Relaxed structures: Fm-3m Cu(100) on C2/m Sb2AsS2(20-1)

14 cells of Cu(100) on 2 of Sb2AsS2(20-1), with [012] along [010]; the film is strained by +3.1% and −1.9% in the plane and −0.4% along its normal. The learned potential PET-MAD placed the film on the substrate, for up to three pairs of terminations. DFT then relaxed up to 6 Å on each side of the interface, with the rest of the substrate held and the rest of the film rigid, and the same atoms of each slab alone.

The interface (As20Cu98S40Sb40), relaxed in r2SCAN+rVV10:
198
Lattice="-7.8869 0 0 -1.9717 -11.4368 0 0 0 50.4" pbc="T T F"
Sb -7.893 -8.2 6.632
Sb -3.95 -8.2 6.632
S -5.915 -11.092 6.811
S -1.972 -11.092 6.811
As -5.921 -6.39 6.83
As -1.978 -6.39 6.83
Sb -5.914 -1.645 6.828
Sb -1.971 -1.645 6.828
S -7.887 -3.494 7.069
S -3.943 -3.494 7.069
S -7.886 -8.929 8.984
S -3.943 -8.929 8.984
Sb -5.916 -10.781 9.223
Sb -1.972 -10.781 9.223
As -5.921 -6.025 9.225
As -1.978 -6.025 9.225
S -5.912 -1.34 9.248
S -1.968 -1.34 9.248
Sb -7.892 -4.206 9.451
Sb -3.949 -4.206 9.451
Sb -5.915 -8.101 12.004
Sb -1.972 -8.101 12.004
S -7.887 -10.997 12.244
S -3.944 -10.997 12.244
As -7.887 -6.279 12.255
As -3.944 -6.279 12.255
Sb -7.887 -1.567 12.262
Sb -3.944 -1.567 12.262
S -5.915 -3.412 12.522
S -1.972 -3.412 12.522
S -5.915 -8.813 14.404
S -1.972 -8.813 14.404
Sb -7.887 -10.658 14.664
Sb -3.944 -10.658 14.664
As -7.887 -5.946 14.671
As -3.944 -5.946 14.671
S -7.887 -1.228 14.682
S -3.944 -1.228 14.682
Sb -5.915 -4.123 14.921
Sb -1.972 -4.123 14.921
Sb -7.887 -7.989 17.439
Sb -3.944 -7.989 17.439
S -5.915 -10.884 17.678
S -1.972 -10.884 17.678
As -5.915 -6.167 17.69
As -1.972 -6.167 17.69
Sb -5.915 -1.454 17.696
Sb -1.972 -1.454 17.696
S -7.887 -3.299 17.956
S -3.944 -3.299 17.956
S -7.887 -8.7 19.838
S -3.944 -8.7 19.838
Sb -5.915 -10.545 20.098
Sb -1.972 -10.545 20.098
As -5.915 -5.833 20.105
As -1.972 -5.833 20.105
S -5.915 -1.115 20.116
S -1.972 -1.115 20.116
Sb -7.887 -4.011 20.356
Sb -3.944 -4.011 20.356
Sb -5.915 -7.876 22.873
Sb -1.972 -7.876 22.873
S -7.887 -10.772 23.113
S -3.944 -10.772 23.113
As -7.887 -6.054 23.124
As -3.944 -6.054 23.124
Sb -7.887 -1.342 23.131
Sb -3.943 -1.342 23.131
S -5.915 -3.187 23.39
S -1.972 -3.187 23.39
S -5.915 -8.588 25.273
S -1.972 -8.588 25.273
Sb -7.887 -10.433 25.533
Sb -3.944 -10.433 25.533
As -7.887 -5.721 25.539
As -3.944 -5.721 25.539
S -7.887 -1.003 25.551
S -3.944 -1.003 25.551
Sb -5.915 -3.898 25.79
Sb -1.972 -3.898 25.79
Sb -7.882 -7.727 28.433
Sb -3.98 -7.73 28.366
Sb -2.012 -1.338 28.438
Sb -5.963 -0.924 28.411
S -5.973 -10.605 28.489
S -1.92 -10.565 28.455
As -2 -5.963 28.609
As -5.917 -5.907 28.592
S -7.938 -3.032 28.593
S -3.913 -2.985 28.693
S -4.069 -8.417 30.874
Sb -2.046 -10.506 31.029
Sb -5.96 -10.226 30.976
S -7.8 -8.405 31.017
Sb -7.894 -3.675 31.022
S -6.033 -0.859 31.002
S -1.916 -0.949 30.996
As -5.936 -5.497 31.075
As -1.969 -5.513 31.073
Sb -3.968 -3.591 31.248
Cu -4.183 -7.594 33.175
Cu -8.971 -9.165 33.313
Cu -6.631 -8.324 33.294
Cu -1.787 -6.684 33.262
Cu -7.272 -5.857 33.345
Cu -3.209 -1.816 33.331
Cu -0.847 -0.993 33.346
Cu -3.461 -9.988 33.413
Cu -4.892 -5.118 33.409
Cu -5.59 -2.649 33.397
Cu -6.276 -0.225 33.359
Cu -5.867 -10.782 33.477
Cu -2.471 -4.258 33.454
Cu -7.99 -3.397 33.528
Cu -1.912 -10.797 35.092
Cu -7.446 -9.954 35.11
Cu -5.032 -9.117 35.085
Cu -2.632 -8.313 35.057
Cu -8.148 -7.51 35.07
Cu -5.728 -6.752 35.073
Cu -3.345 -5.945 35.091
Cu -0.936 -5.104 35.137
Cu -4.048 -3.452 35.137
Cu -7.139 -1.78 35.142
Cu -4.738 -1 35.129
Cu -2.345 -0.181 35.133
Cu -6.425 -4.273 35.156
Cu -1.678 -2.596 35.158
Cu -5.874 -10.776 36.877
Cu -3.478 -9.962 36.862
Cu -8.983 -9.149 36.875
Cu -6.589 -8.343 36.879
Cu -4.184 -7.534 36.889
Cu -1.794 -6.717 36.891
Cu -7.273 -5.909 36.888
Cu -4.885 -5.098 36.886
Cu -2.5 -4.273 36.884
Cu -7.992 -3.443 36.892
Cu -5.593 -2.625 36.9
Cu -3.206 -1.801 36.91
Cu -0.801 -0.975 36.901
Cu -6.292 -0.157 36.891
Cu -1.932 -10.793 38.657
Cu -7.425 -9.976 38.657
Cu -5.031 -9.159 38.657
Cu -2.636 -8.342 38.657
Cu -8.129 -7.525 38.657
Cu -5.735 -6.709 38.657
Cu -3.341 -5.891 38.657
Cu -0.946 -5.075 38.657
Cu -6.439 -4.258 38.657
Cu -4.045 -3.441 38.657
Cu -1.651 -2.624 38.657
Cu -7.143 -1.807 38.657
Cu -4.749 -0.99 38.657
Cu -2.355 -0.173 38.657
Cu -5.876 -10.791 40.402
Cu -3.482 -9.974 40.402
Cu -8.974 -9.157 40.402
Cu -6.58 -8.34 40.402
Cu -4.186 -7.524 40.402
Cu -1.792 -6.707 40.402
Cu -7.284 -5.89 40.402
Cu -4.89 -5.073 40.402
Cu -2.496 -4.256 40.402
Cu -7.989 -3.439 40.402
Cu -5.594 -2.622 40.402
Cu -3.2 -1.805 40.402
Cu -0.806 -0.988 40.402
Cu -6.298 -0.171 40.402
Cu -1.935 -10.794 42.172
Cu -7.427 -9.977 42.172
Cu -5.033 -9.16 42.172
Cu -2.639 -8.343 42.172
Cu -8.132 -7.526 42.172
Cu -5.737 -6.71 42.172
Cu -3.343 -5.893 42.172
Cu -0.949 -5.076 42.172
Cu -6.441 -4.259 42.172
Cu -4.047 -3.442 42.172
Cu -1.653 -2.625 42.172
Cu -7.146 -1.808 42.172
Cu -4.751 -0.991 42.172
Cu -2.357 -0.174 42.172
Cu -5.879 -10.794 43.88
Cu -3.484 -9.977 43.88
Cu -8.977 -9.16 43.88
Cu -6.583 -8.343 43.88
Cu -4.189 -7.526 43.88
Cu -1.794 -6.709 43.88
Cu -7.287 -5.892 43.88
Cu -4.893 -5.075 43.88
Cu -2.499 -4.258 43.88
Cu -7.991 -3.441 43.88
Cu -5.597 -2.624 43.88
Cu -3.203 -1.807 43.88
Cu -0.808 -0.991 43.88
Cu -6.301 -0.174 43.88

The strained slab of Fm-3m Cu(100) alone (Cu98), relaxed in r2SCAN+rVV10:
98
Lattice="-7.8869 0 0 -1.9717 -11.4368 0 0 0 24" pbc="T T F"
Cu -5.883 -10.783 6.741
Cu -3.489 -9.968 6.742
Cu -8.983 -9.15 6.742
Cu -6.589 -8.332 6.741
Cu -4.193 -7.516 6.741
Cu -1.798 -6.699 6.742
Cu -7.291 -5.88 6.742
Cu -4.896 -5.065 6.742
Cu -2.503 -4.248 6.742
Cu -7.997 -3.431 6.742
Cu -5.603 -2.615 6.742
Cu -3.208 -1.797 6.741
Cu -0.813 -0.981 6.742
Cu -6.306 -0.164 6.742
Cu -1.94 -10.784 8.459
Cu -7.433 -9.966 8.458
Cu -5.039 -9.149 8.458
Cu -2.644 -8.333 8.459
Cu -8.137 -7.516 8.459
Cu -5.742 -6.699 8.458
Cu -3.348 -5.883 8.459
Cu -0.954 -5.065 8.46
Cu -6.446 -4.248 8.459
Cu -4.053 -3.431 8.459
Cu -1.659 -2.614 8.46
Cu -7.151 -1.798 8.46
Cu -4.756 -0.981 8.459
Cu -2.362 -0.164 8.459
Cu -5.883 -10.783 10.233
Cu -3.489 -9.967 10.234
Cu -8.982 -9.15 10.234
Cu -6.587 -8.333 10.234
Cu -4.193 -7.516 10.234
Cu -1.799 -6.699 10.234
Cu -7.291 -5.882 10.234
Cu -4.897 -5.065 10.234
Cu -2.503 -4.248 10.234
Cu -7.996 -3.432 10.234
Cu -5.601 -2.615 10.234
Cu -3.207 -1.797 10.234
Cu -0.813 -0.98 10.234
Cu -6.305 -0.164 10.234
Cu -1.939 -10.784 12.002
Cu -7.432 -9.967 12.002
Cu -5.038 -9.15 12.002
Cu -2.644 -8.333 12.002
Cu -8.136 -7.516 12.002
Cu -5.742 -6.699 12.002
Cu -3.348 -5.882 12.002
Cu -0.953 -5.065 12.002
Cu -6.446 -4.248 12.002
Cu -4.052 -3.431 12.002
Cu -1.658 -2.614 12.002
Cu -7.15 -1.798 12.002
Cu -4.756 -0.981 12.002
Cu -2.362 -0.164 12.002
Cu -5.883 -10.782 13.746
Cu -3.489 -9.965 13.746
Cu -8.981 -9.148 13.746
Cu -6.587 -8.331 13.746
Cu -4.193 -7.514 13.746
Cu -1.799 -6.697 13.746
Cu -7.291 -5.88 13.746
Cu -4.897 -5.063 13.746
Cu -2.503 -4.246 13.746
Cu -7.996 -3.429 13.746
Cu -5.601 -2.613 13.746
Cu -3.207 -1.796 13.746
Cu -0.813 -0.979 13.746
Cu -6.306 -0.162 13.746
Cu -1.942 -10.785 15.516
Cu -7.434 -9.968 15.516
Cu -5.04 -9.151 15.516
Cu -2.646 -8.334 15.516
Cu -8.139 -7.517 15.516
Cu -5.744 -6.7 15.516
Cu -3.35 -5.883 15.516
Cu -0.956 -5.066 15.516
Cu -6.449 -4.249 15.516
Cu -4.054 -3.432 15.516
Cu -1.66 -2.615 15.516
Cu -7.153 -1.798 15.516
Cu -4.758 -0.982 15.516
Cu -2.364 -0.165 15.516
Cu -5.886 -10.784 17.225
Cu -3.491 -9.967 17.225
Cu -8.984 -9.15 17.225
Cu -6.59 -8.333 17.225
Cu -4.196 -7.516 17.225
Cu -1.801 -6.699 17.225
Cu -7.294 -5.883 17.225
Cu -4.9 -5.066 17.225
Cu -2.506 -4.249 17.225
Cu -7.998 -3.432 17.225
Cu -5.604 -2.615 17.225
Cu -3.21 -1.798 17.225
Cu -0.816 -0.981 17.225
Cu -6.308 -0.164 17.225
